Relaxed point defects in AlFe2Co3 (P-3m1)

Each is one defect in a periodic cell, named by the atoms that it adds and removes. Nearby atoms may have rearranged, and its site needn't be the most stable one. Unless it was free, the lattice is the bulk crystal's, which may come from another functional.

One Fe vacancy (Al12Co36Fe23, net moment 118 μB), relaxed in r2SCAN:
71
Lattice="8.0048 0 -4.9275 -4.0024 6.9324 -4.9275 4.0024 6.9324 4.9275" pbc="T T T"
Co 6.001 3.466 -7.388
Co 4.001 6.949 -7.409
Co 0.018 6.953 -7.378
Fe 3.995 4.628 -6.539
Fe 2.046 8.117 -6.506
Fe 5.956 8.112 -6.506
Co 2.01 5.798 -5.788
Co 5.986 5.794 -5.789
Al 1.999 3.473 -4.929
Al 5.993 3.477 -4.935
Al -0.01 6.936 -4.917
Al 8.006 6.922 -4.917
Al 3.999 7.025 -4.943
Al 5.925 10.35 -4.943
Al 2.082 10.355 -4.943
Co -0.005 4.622 -4.051
Co 3.998 4.647 -4.067
Co 7.985 11.537 -4.067
Co 6.025 1.171 -4.043
Co 8.007 4.595 -4.043
Co -2.025 8.099 -4.043
Co 1.975 8.076 -4.031
Co 6.027 8.071 -4.031
Co 4.005 11.583 -4.031
Fe 4.002 9.243 -3.363
Fe 4.004 2.32 -3.316
Co 8.005 2.311 -3.252
Fe -2.01 5.774 -3.316
Fe 1.995 5.779 -3.31
Fe 6.005 5.774 -3.312
Fe -0.003 9.243 -3.312
Fe 8.006 9.237 -3.31
Fe 6.005 12.712 -3.312
Co 2.002 3.468 -2.461
Co 6.018 3.459 -2.482
Co -0.027 6.937 -2.45
Co 4.003 6.937 -2.468
Co 8.014 6.907 -2.45
Co 2.005 10.396 -2.468
Co 6 10.397 -2.468
Fe 2.006 1.161 -1.599
Fe -0.008 4.623 -1.599
Fe 4.011 4.625 -1.611
Fe 8.007 4.568 -1.578
Fe 1.994 8.089 -1.601
Fe 6.006 8.08 -1.601
Fe 10.009 8.08 -1.599
Fe -0.002 11.544 -1.611
Fe 4.007 11.559 -1.601
Co 4.026 2.318 -0.861
Co 2.002 5.777 -0.865
Co 6.017 5.759 -0.861
Co 10 5.753 -0.861
Co -0.022 9.241 -0.861
Co 4.002 9.243 -0.877
Co 8.004 9.244 -0.865
Co 2.001 12.708 -0.865
Co 0 2.311 -0.827
Al 2.016 3.47 -0.008
Al 4.009 6.931 -0.001
Al 8.013 6.939 0.01
Al 1.997 10.393 -0.001
Al -0.004 13.85 -0.008
Co 4.027 4.613 0.861
Co 2.003 8.083 0.877
Co 6.007 8.092 0.877
Fe 2.008 5.771 1.612
Fe 6.008 5.781 1.618
Fe 4.002 9.243 1.619
Co 1.988 3.457 2.446
Co 4.004 6.93 2.467

One Co vacancy (Al12Co35Fe24, net moment 117 μB), relaxed in r2SCAN:
71
Lattice="8.0048 0 -4.9275 -4.0024 6.9324 -4.9275 4.0024 6.9324 4.9275" pbc="T T T"
Co 4.001 6.921 -7.406
Fe 3.997 4.622 -6.541
Fe 2.06 8.125 -6.516
Fe 5.942 8.12 -6.516
Co 2.01 5.794 -5.792
Co 5.986 5.79 -5.792
Al 4 7.03 -4.953
Al 5.92 10.347 -4.953
Al 2.087 10.352 -4.953
Al 2 3.473 -4.934
Al 6.003 3.471 -4.93
Al -0.004 6.936 -4.925
Al 8.003 6.927 -4.925
Co 6.008 1.161 -4.055
Co -0.004 4.622 -4.057
Co 3.997 4.649 -4.072
Co 8.007 4.616 -4.055
Co -2.008 8.089 -4.055
Co 7.984 11.536 -4.072
Co 1.977 8.076 -4.035
Co 6.026 8.073 -4.035
Co 4.004 11.581 -4.035
Fe 4.002 9.243 -3.367
Fe 4.004 2.32 -3.319
Fe 8.005 2.311 -3.253
Fe -2.01 5.774 -3.319
Fe 1.995 5.779 -3.315
Fe 6.006 5.775 -3.316
Fe -0.003 9.242 -3.316
Fe 8.006 9.237 -3.315
Fe 6.005 12.713 -3.316
Co 4.02 0.021 -2.456
Co 2.001 3.469 -2.465
Co 5.995 3.473 -2.478
Co -0.027 6.937 -2.456
Co 4.002 6.937 -2.473
Co 8.014 6.907 -2.456
Co 2.005 10.397 -2.473
Co 6 10.396 -2.473
Co 10.003 10.397 -2.465
Fe 2.008 1.162 -1.604
Fe -0.009 4.624 -1.604
Fe 4.006 4.626 -1.613
Fe 8.008 4.552 -1.589
Fe 1.992 8.089 -1.607
Fe 6.007 8.079 -1.607
Fe 10.008 8.079 -1.604
Fe 0.002 11.549 -1.613
Fe 4.008 11.561 -1.607
Co 0 2.311 -0.861
Co 4.022 2.319 -0.864
Co 2.001 5.777 -0.869
Co 6.014 5.761 -0.865
Co 10.004 5.756 -0.864
Co -0.019 9.242 -0.865
Co 4.002 9.243 -0.884
Co 8.005 9.242 -0.869
Co 2.002 12.71 -0.869
Al 2.005 3.464 -0.003
Al 4.009 6.931 -0.007
Al 8.01 6.934 0.003
Al 12.003 6.93 -0.003
Al 1.996 10.394 -0.007
Co 4.029 4.612 0.856
Co 2.003 8.084 0.87
Co 6.006 8.091 0.87
Fe 2.008 5.771 1.608
Fe 6.008 5.781 1.613
Fe 4.002 9.243 1.612
Co 2.012 3.47 2.45
Co 4.005 6.931 2.462

One Al vacancy (Al11Co36Fe24, net moment 122.9 μB), relaxed in r2SCAN:
71
Lattice="8.0048 0 -4.9275 -4.0024 6.9324 -4.9275 4.0024 6.9324 4.9275" pbc="T T T"
Co 4.01 6.925 -7.455
Co 0.031 6.922 -7.4
Fe 4.007 4.611 -6.592
Fe 2.017 8.086 -6.541
Fe 6.008 8.078 -6.544
Co 2.013 5.771 -5.804
Co 6.004 5.767 -5.804
Co 4.028 9.255 -5.787
Al 2 3.464 -4.924
Al 6.012 3.462 -4.924
Al 0.013 6.922 -4.931
Al 4.012 6.931 -4.94
Al 2.014 10.399 -4.921
Al 6.082 10.432 -4.902
Co 6.058 1.124 -4.079
Co -0.018 4.608 -4.064
Co 4.008 4.618 -4.07
Co 8.016 4.618 -4.06
Co -2.034 8.051 -4.079
Co 2.007 8.082 -4.064
Co 6.011 8.101 -4.066
Co 4.029 11.553 -4.062
Fe 4.02 2.308 -3.326
Fe 8.018 2.328 -3.302
Fe -2.037 5.727 -3.325
Fe 2.003 5.768 -3.325
Fe 6.006 5.781 -3.324
Fe 0.003 9.229 -3.324
Fe 4.005 9.24 -3.315
Fe 8.004 9.308 -3.342
Fe 6.054 12.663 -3.324
Co 2.006 3.459 -2.46
Co 6.016 3.466 -2.463
Co -0.012 6.905 -2.476
Co 4.007 6.929 -2.466
Co 8.004 6.949 -2.47
Co -1.988 10.4 -2.451
Co -1.982 3.452 -2.447
Co 2 10.398 -2.45
Co 5.993 10.389 -2.449
Fe 2.033 1.161 -1.627
Fe 0.008 4.609 -1.606
Fe 4.01 4.62 -1.611
Fe 8.017 4.631 -1.606
Fe 2.004 8.077 -1.614
Fe 6.002 8.087 -1.61
Fe 9.992 8.097 -1.626
Fe 0.007 11.531 -1.573
Fe 4.001 11.551 -1.605
Co 4.017 2.305 -0.869
Co 2.005 5.768 -0.867
Co 6.011 5.776 -0.866
Co 10.05 5.816 -0.859
Co 0.001 9.209 -0.894
Co 3.982 9.247 -0.855
Co 8.009 9.247 -0.87
Co 1.972 12.745 -0.86
Co 0.013 2.237 -0.838
Al 2.014 3.459 0.006
Al 0.001 6.927 -0.004
Al 4.004 6.93 0.009
Al 8.01 6.935 -0.003
Al 1.928 10.426 0.025
Co 0.009 13.809 0.012
Co 4.01 4.617 0.884
Co 1.997 8.097 0.866
Co 6.011 8.083 0.869
Fe 2.008 5.781 1.61
Fe 6.016 5.772 1.61
Fe 4.006 9.232 1.615
Co 4.01 6.924 2.517
